Relaxed structures: I41/a BaWO4(001) on P-3m1 CaMg2Sb2(0001)

3 cells of BaWO4(001) on 5 of CaMg2Sb2(0001), with [110] along [1-100]; the film is strained by +1.6% and −2.3% in the plane and +0.4% along its normal. The learned potential PET-MAD placed the film on the substrate, for up to three pairs of terminations. DFT then relaxed up to 6 Å on each side of the interface, with the rest of the substrate held and the rest of the film rigid, and the same atoms of each slab alone.

The interface (18 Ba, 15 Ca, 30 Mg, 72 O, 30 Sb and 18 W atoms), relaxed in r2SCAN+rVV10:
183
Lattice="0 8.0572 0 -11.6295 -4.0286 0 0 0 53.76" pbc="T T F"
Mg -9.306 -2.681 7.065
Mg -6.981 1.347 7.065
Mg -2.329 1.347 7.065
Mg -4.655 5.376 7.065
Mg -0.003 5.376 7.065
Sb -6.979 -1.34 7.66
Sb -9.305 2.689 7.66
Sb -4.653 2.689 7.66
Sb -0.001 2.689 7.66
Sb -2.327 6.717 7.66
Ca -11.626 -4.027 9.616
Ca -9.3 0.002 9.616
Ca -4.648 0.002 9.616
Ca -6.974 4.031 9.616
Ca -2.322 4.031 9.616
Sb -9.304 -2.686 11.443
Sb -6.978 1.343 11.443
Sb -2.326 1.343 11.443
Sb -4.652 5.371 11.443
Sb 0 5.371 11.443
Mg -6.978 -1.343 12.37
Mg -9.304 2.686 12.37
Mg -4.652 2.686 12.37
Mg 0 2.686 12.37
Mg -2.326 6.714 12.37
Mg -9.304 -2.686 14.348
Mg -6.978 1.343 14.348
Mg -2.326 1.343 14.348
Mg -4.652 5.371 14.348
Mg 0 5.371 14.348
Sb -6.978 -1.343 15.276
Sb -9.304 2.686 15.276
Sb -4.652 2.686 15.276
Sb 0 2.686 15.276
Sb -2.326 6.714 15.276
Ca -9.304 0 17.128
Ca -4.652 0 17.128
Ca 0 0 17.128
Ca -6.978 4.029 17.128
Ca -2.326 4.029 17.128
Sb -9.304 -2.686 18.981
Sb -6.978 1.343 18.981
Sb -2.326 1.343 18.981
Sb -4.652 5.371 18.981
Sb 0 5.371 18.981
Mg -6.978 -1.343 19.908
Mg -9.304 2.686 19.908
Mg -4.652 2.686 19.908
Mg 0 2.686 19.908
Mg -2.326 6.714 19.908
Mg -9.304 -2.686 21.886
Mg -6.978 1.343 21.886
Mg -2.326 1.343 21.886
Mg -4.652 5.371 21.886
Mg 0 5.371 21.886
Sb -6.963 -1.346 22.791
Sb -9.322 2.685 22.808
Sb -4.634 2.674 22.825
Sb -0.017 2.707 22.815
Sb -2.33 6.702 22.83
Ca -9.268 0.039 24.6
Ca -6.946 3.995 24.587
Ca -4.636 -0.033 24.679
Ca -0.104 0.028 24.666
Ca -2.329 4.054 24.74
Sb -9.363 -2.679 26.167
Sb -6.993 1.205 26.53
Sb -4.705 5.314 26.58
Sb -2.202 1.445 26.653
Sb -11.564 1.547 26.835
Mg -11.413 -1.189 27.233
Mg -7.137 -1.497 27.287
Mg -4.688 2.58 27.275
Mg -9.037 2.939 27.292
Mg -2.641 6.944 27.688
O -4.093 -0.419 29.149
O -7.941 -1.744 29.196
O -11.323 -0.721 29.165
O -8.222 3.386 29.168
O -4.758 2.411 29.288
O -1.72 6.303 29.343
W -0.571 4.875 29.698
Ba -8.46 0.776 30.021
Ba -0.632 0.893 30.093
Ba -4.239 4.958 30.112
W -4.484 0.913 30.238
W -8.199 4.848 30.2
O -1.852 3.978 30.618
O -10.935 1.593 30.714
O -9.725 -3.259 31.111
O -5.964 0.433 31.114
O -3.055 1.126 31.282
O -6.81 4.902 31.304
O -8.857 -0.717 32.207
O -7.819 2.426 32.243
O -4.945 3.152 32.223
O -3.888 6.47 32.238
O -0.042 2.477 32.277
O -1.069 7.313 32.267
W -10.248 -1.152 33.248
Ba -6.384 -1.166 33.248
Ba -10.26 2.883 33.193
W -6.39 2.868 33.23
Ba -2.479 2.909 33.211
W -2.487 6.919 33.255
O -9.871 -2.586 34.233
O -10.623 0.289 34.234
O -2.87 0.289 34.234
O -5.995 1.442 34.233
O -6.746 4.318 34.234
O -2.118 5.471 34.233
O -7.934 -0.571 35.356
O -8.687 2.304 35.36
O -0.934 2.304 35.36
O -4.058 3.457 35.356
O -4.81 6.332 35.36
O -0.181 7.486 35.356
W -8.309 0.865 36.35
Ba -4.431 0.866 36.369
W -0.556 0.865 36.35
Ba -8.308 4.894 36.369
W -4.432 4.894 36.35
Ba -0.555 4.894 36.369
O -10.801 -2.728 37.38
O -9.692 0.433 37.384
O -1.939 0.433 37.384
O -6.924 1.3 37.38
O -5.816 4.462 37.384
O -3.048 5.329 37.38
O -7.753 -1.58 38.512
O -4.984 -0.714 38.514
O -3.877 2.449 38.512
O -8.86 3.314 38.514
O -1.107 3.314 38.514
O 0 6.478 38.512
Ba -10.246 -1.149 39.527
W -6.369 -1.148 39.545
W -10.245 2.881 39.545
Ba -6.37 2.88 39.527
W -2.492 2.881 39.545
Ba -2.493 6.908 39.527
O -6.746 0.289 40.537
O -9.871 1.443 40.536
O -2.118 1.442 40.536
O -10.623 4.318 40.537
O -2.87 4.318 40.537
O -5.995 5.471 40.536
O -8.687 -1.725 41.664
O -4.058 -0.571 41.659
O -4.81 2.304 41.664
O -7.934 3.457 41.659
O -0.181 3.457 41.659
O -0.934 6.332 41.664
Ba -8.308 0.866 42.658
W -4.432 0.866 42.654
Ba -0.555 0.866 42.658
W -8.308 4.894 42.654
Ba -4.431 4.894 42.658
W -0.555 4.894 42.654
O -5.846 0.49 43.672
O -10.769 1.254 43.665
O -3.016 1.254 43.665
O -9.722 4.518 43.672
O -1.969 4.518 43.672
O -6.893 5.282 43.665
O -8.755 -0.779 44.776
O -7.858 2.532 44.751
O -0.105 2.532 44.751
O -4.878 3.25 44.776
O -3.982 6.561 44.751
O -1.002 7.278 44.776
W -10.251 -1.145 45.709
W -6.375 2.884 45.709
W -2.498 6.913 45.709
Ba -6.367 -1.145 45.831
Ba -10.244 2.884 45.831
Ba -2.491 2.884 45.831
O -9.951 -2.566 46.715
O -10.57 0.272 46.715
O -2.817 0.272 46.715
O -6.074 1.463 46.715
O -6.693 4.301 46.715
O -2.198 5.492 46.715

The strained slab of I41/a BaWO4(001) alone (18 Ba, 72 O and 18 W atoms), relaxed in r2SCAN+rVV10:
108
Lattice="0 8.0572 0 -11.6295 -4.0286 0 0 0 30.72" pbc="T T F"
O -8.645 -1.771 6.609
O -4.165 -0.569 6.61
O -4.765 2.259 6.609
O -8.042 3.458 6.61
O -0.287 3.46 6.61
O -0.889 6.288 6.61
Ba -8.324 0.844 7.486
Ba -0.571 0.846 7.486
Ba -4.447 4.874 7.486
W -4.455 0.847 7.623
W -8.332 4.875 7.622
W -0.579 4.876 7.623
O -5.941 0.504 8.583
O -10.71 1.197 8.562
O -2.957 1.197 8.562
O -9.817 4.532 8.584
O -2.064 4.532 8.583
O -6.834 5.227 8.561
O -8.847 -0.792 9.634
O -7.805 2.485 9.632
O -0.052 2.485 9.632
O -4.971 3.237 9.634
O -3.929 6.513 9.632
O -1.094 7.265 9.634
W -10.264 -1.173 10.651
Ba -6.388 -1.174 10.661
Ba -10.265 2.855 10.662
W -6.388 2.856 10.651
Ba -2.512 2.855 10.662
W -2.511 6.884 10.651
O -9.89 -2.611 11.645
O -10.642 0.264 11.646
O -2.889 0.264 11.646
O -6.014 1.417 11.645
O -6.765 4.292 11.646
O -2.137 5.446 11.645
O -7.953 -0.597 12.768
O -8.706 2.279 12.773
O -0.953 2.279 12.773
O -4.077 3.432 12.768
O -4.83 6.307 12.773
O -0.2 7.46 12.768
W -8.328 0.84 13.763
Ba -4.451 0.841 13.781
W -0.575 0.84 13.763
Ba -8.327 4.869 13.781
W -4.452 4.869 13.763
Ba -0.574 4.869 13.781
O -10.82 -2.754 14.792
O -9.711 0.408 14.796
O -1.958 0.408 14.796
O -6.943 1.275 14.792
O -5.835 4.436 14.796
O -3.067 5.303 14.792
O -7.772 -1.605 15.925
O -5.003 -0.74 15.927
O -3.896 2.424 15.925
O -8.879 3.289 15.927
O -1.126 3.289 15.927
O -0.019 6.452 15.925
Ba -10.265 -1.174 16.94
Ba -6.389 2.854 16.94
Ba -2.512 6.883 16.94
W -6.388 -1.173 16.957
W -10.264 2.855 16.957
W -2.511 2.855 16.957
O -6.765 0.264 17.95
O -9.89 1.417 17.949
O -2.137 1.417 17.949
O -10.642 4.292 17.95
O -2.889 4.292 17.95
O -6.014 5.446 17.949
O -8.706 -1.75 19.076
O -4.077 -0.597 19.072
O -4.83 2.279 19.076
O -7.953 3.432 19.072
O -0.2 3.432 19.072
O -0.953 6.307 19.076
Ba -8.327 0.84 20.07
W -4.451 0.84 20.066
Ba -0.574 0.84 20.07
W -8.327 4.869 20.066
Ba -4.451 4.869 20.07
W -0.574 4.869 20.066
O -5.865 0.464 21.085
O -10.789 1.228 21.078
O -3.036 1.228 21.078
O -9.742 4.493 21.085
O -1.989 4.493 21.085
O -6.912 5.257 21.078
O -8.774 -0.804 22.189
O -7.877 2.507 22.163
O -0.124 2.507 22.163
O -4.897 3.225 22.189
O -4.001 6.536 22.163
O -1.021 7.253 22.189
W -10.27 -1.17 23.122
W -6.394 2.859 23.122
W -2.517 6.887 23.122
Ba -6.386 -1.17 23.244
Ba -10.263 2.858 23.244
Ba -2.51 2.858 23.244
O -9.97 -2.591 24.127
O -10.589 0.247 24.127
O -2.836 0.247 24.127
O -6.093 1.438 24.127
O -6.712 4.276 24.127
O -2.217 5.466 24.127
